Relaxed point defects in MoSe2 (R3m)

Each is one defect in a periodic cell, named by the atoms that it adds and removes. Nearby atoms may have rearranged, and its site needn't be the most stable one. Unless it was free, the lattice is the bulk crystal's, which may come from another functional.

One Se vacancy (Mo25Se49), relaxed in HSE06+D3(BJ):
74
Lattice="-8.0916 -4.6717 6.2232 0 9.3434 6.2232 -16.1832 9.3434 6.2232" pbc="T T T"
Se -3.245 1.873 1.644
Se -6.458 -0.001 4.562
Se -8.092 2.798 4.565
Se -4.846 2.798 4.558
Se -9.714 5.608 4.565
Se -6.469 5.608 4.565
Se -3.228 5.593 4.562
Mo -6.468 -1.867 6.213
Mo -8.092 0.93 6.211
Mo -9.714 3.735 6.211
Mo -6.469 3.735 6.211
Mo -11.332 6.543 6.211
Mo -8.092 6.545 6.211
Mo -4.851 6.543 6.211
Mo -1.617 6.535 6.213
Se -12.969 0.021 7.884
Se -9.718 0 7.863
Se -14.558 2.773 7.884
Se -11.334 2.8 7.861
Se -8.092 2.8 7.864
Se -16.183 5.597 7.867
Se -12.95 5.599 7.863
Se -9.712 5.607 7.864
Se -6.471 5.607 7.864
Se -17.793 8.414 7.863
Se -14.574 8.414 7.863
Se -11.324 8.416 7.863
Se -8.092 8.416 7.861
Se -4.86 8.416 7.863
Se -16.183 11.202 7.863
Se -12.939 11.217 7.867
Se -9.68 11.221 7.884
Se -6.503 11.221 7.884
Se -16.183 3.748 10.781
Se -9.716 3.734 10.782
Se -19.413 3.751 10.785
Se -12.953 3.751 10.785
Se -8.092 6.548 10.782
Se -21.012 6.556 10.798
Se -17.752 6.622 10.806
Se -14.615 6.622 10.806
Se -11.355 6.556 10.798
Se -19.324 9.346 10.806
Se -13.042 9.346 10.806
Se -9.725 9.342 10.785
Se -17.756 12.063 10.806
Se -14.611 12.063 10.806
Se -11.338 12.141 10.781
Se -16.183 14.919 10.798
Se -12.955 14.937 10.785
Mo -21.034 4.676 12.437
Mo -17.791 4.69 12.434
Mo -14.575 4.69 12.434
Mo -11.332 4.676 12.437
Mo -8.092 4.672 12.422
Mo -9.715 7.476 12.437
Mo -21.017 10.278 12.434
Mo -11.35 10.278 12.434
Mo -19.409 13.062 12.434
Mo -12.957 13.062 12.434
Mo -14.566 15.878 12.437
Mo -19.386 7.494 12.456
Mo -12.98 7.494 12.456
Mo -16.183 7.567 12.495
Mo -17.721 10.231 12.495
Mo -14.645 10.231 12.495
Mo -16.183 13.042 12.456
Se -22.648 9.344 14.086
Se -19.397 9.365 14.108
Se -21.032 12.143 14.084
Se -17.809 12.116 14.108
Se -19.416 14.942 14.086
Se -16.183 9.343 14.194
Se -22.65 13.077 17.005
